Relaxed surfaces of Ba2Al2S5 (C2/c)

Miller indices refer to the conventional cell with roughly a = 15.8 Å, b = 15.2 Å, c = 8.6 Å, beta = 107.0°. A slab's termination, or an adsorbate's site, needn't be the most stable one. Unless it was free, the lattice is the bulk crystal's, which may come from another functional.

A (100) slab (16 Al, 16 Ba and 40 S atoms), relaxed in r2SCAN:
72
Lattice="8.6346 0 0 0 14.8796 0 0 0 29.3165" pbc="T T F"
S 0.021 0.851 7.877
S 4.338 14.029 7.877
S 5.898 3.238 8.33
S 1.581 11.642 8.33
Ba 2.929 1.649 8.739
Ba 7.246 13.231 8.739
S 3.605 5.919 8.944
S 7.923 8.961 8.944
Al 7.468 1.966 9.32
Al 3.151 12.914 9.32
Ba 0.744 6.353 9.555
Ba 5.061 8.526 9.555
Al 5.05 4.554 9.869
Al 0.733 10.325 9.869
S 0.326 3.307 10.439
S 4.643 11.572 10.439
S 6.507 0.594 10.93
S 2.189 14.286 10.93
S 6.474 5.916 11.069
S 2.156 8.964 11.069
S 4.002 3.329 11.509
S 8.319 11.551 11.509
Al 7.917 4.478 12.076
Al 3.599 10.402 12.076
Al 5.5 1.902 12.455
Al 1.183 12.978 12.455
S 0.906 5.699 12.925
S 5.223 9.181 12.925
Ba 1.598 1.881 13.103
Ba 5.915 12.998 13.103
Ba 3.993 6.222 13.208
Ba 8.31 8.657 13.208
S 7.06 3.124 13.607
S 2.743 11.756 13.607
S 4.44 0.716 14.009
S 0.122 14.164 14.009
S 6.32 6.724 15.307
S 2.002 8.156 15.307
S 3.699 4.316 15.709
S 8.016 10.564 15.709
Ba 6.767 1.217 16.109
Ba 2.449 13.662 16.109
Ba 0.527 5.558 16.213
Ba 4.844 9.321 16.213
S 1.219 1.741 16.392
S 5.536 13.139 16.392
Al 5.259 5.538 16.861
Al 0.942 9.342 16.861
Al 2.842 2.962 17.241
Al 7.16 11.917 17.241
S 6.757 4.111 17.808
S 2.44 10.768 17.808
S 4.285 1.524 18.247
S 8.603 13.356 18.247
S 4.252 6.846 18.386
S 8.57 8.034 18.386
S 1.798 4.132 18.877
S 6.116 10.747 18.877
Al 5.709 2.886 19.448
Al 1.391 11.994 19.448
Ba 1.381 1.086 19.762
Ba 5.698 13.793 19.762
Al 3.291 5.474 19.996
Al 7.608 9.406 19.996
S 7.154 1.521 20.373
S 2.837 13.359 20.373
Ba 7.83 5.791 20.577
Ba 3.513 9.089 20.577
S 4.861 4.202 20.986
S 0.543 10.677 20.986
S 2.104 6.589 21.439
S 6.421 8.291 21.439
